Relaxed point defects in AgSn2As3 (Cc)

Each is one defect in a periodic cell, named by the atoms that it adds and removes. Nearby atoms may have rearranged, and its site needn't be the most stable one. Unless it was free, the lattice is the bulk crystal's, which may come from another functional.

One Ag vacancy (Ag9As30Sn20), relaxed in r2SCAN+rVV10:
59
Lattice="-9.7402 0 6.9431 -8.6066 6.4176 -6.9901 -17.2133 0 -13.9803" pbc="T T T"
Ag -27.005 5.365 -17.733
As -20.804 3.191 -16.578
As -24.638 5.369 -16.561
Sn -20.775 3.173 -13.899
Sn -24.375 5.326 -13.895
Sn -17.083 5.304 -13.867
Sn -31.795 5.417 -13.898
As -18.203 2.985 -13.158
As -25.683 3.156 -13.064
As -29.329 5.423 -13.066
As -21.916 5.363 -13.063
Sn -18.394 3.196 -10.482
Ag -29.399 5.308 -10.525
Ag -22.071 5.326 -10.529
Ag -14.744 5.337 -10.517
Sn -21.928 1.048 -10.406
Sn -14.63 1.049 -10.441
Sn -25.775 3.134 -10.372
As -19.471 0.998 -9.585
As -12.183 1.003 -9.573
As -23.217 3.224 -9.596
As -15.882 3.232 -9.571
As -26.979 5.374 -9.591
As -19.653 5.359 -9.581
As -12.331 5.37 -9.558
As -26.919 1.14 -9.125
Ag -19.57 1.078 -7.046
Ag -12.271 1.077 -7.037
Sn -23.315 3.151 -6.915
Sn -15.917 3.226 -6.892
Sn -8.614 3.245 -6.881
Sn -19.457 5.353 -6.916
Sn -12.047 5.383 -6.887
As -9.531 5.608 -6.282
As -24.744 1.035 -6.156
As -17.154 1.025 -6.077
As -9.858 1.03 -6.07
As -20.756 3.167 -6.122
As -13.363 3.204 -6.094
As -24.362 5.39 -6.11
As -17.056 5.374 -5.948
Sn -16.987 1.063 -3.412
Sn -9.665 1.058 -3.408
Sn -20.795 3.202 -3.441
Sn -13.455 3.236 -3.416
Sn -6.127 3.21 -3.409
Ag -17.277 5.57 -3.384
As -14.532 1.026 -2.576
As -18.254 3.259 -2.623
As -10.903 3.287 -2.636
As -14.768 5.39 -2.593
As -7.227 1.019 -2.547
Ag -7.348 1.018 -0.004
Ag -14.63 1.079 -0.036
Sn -10.991 3.236 0.055
As -12.218 1.047 0.927
As -4.907 1.038 0.904
As -15.803 3.185 0.86
Sn -11.976 1.017 3.603
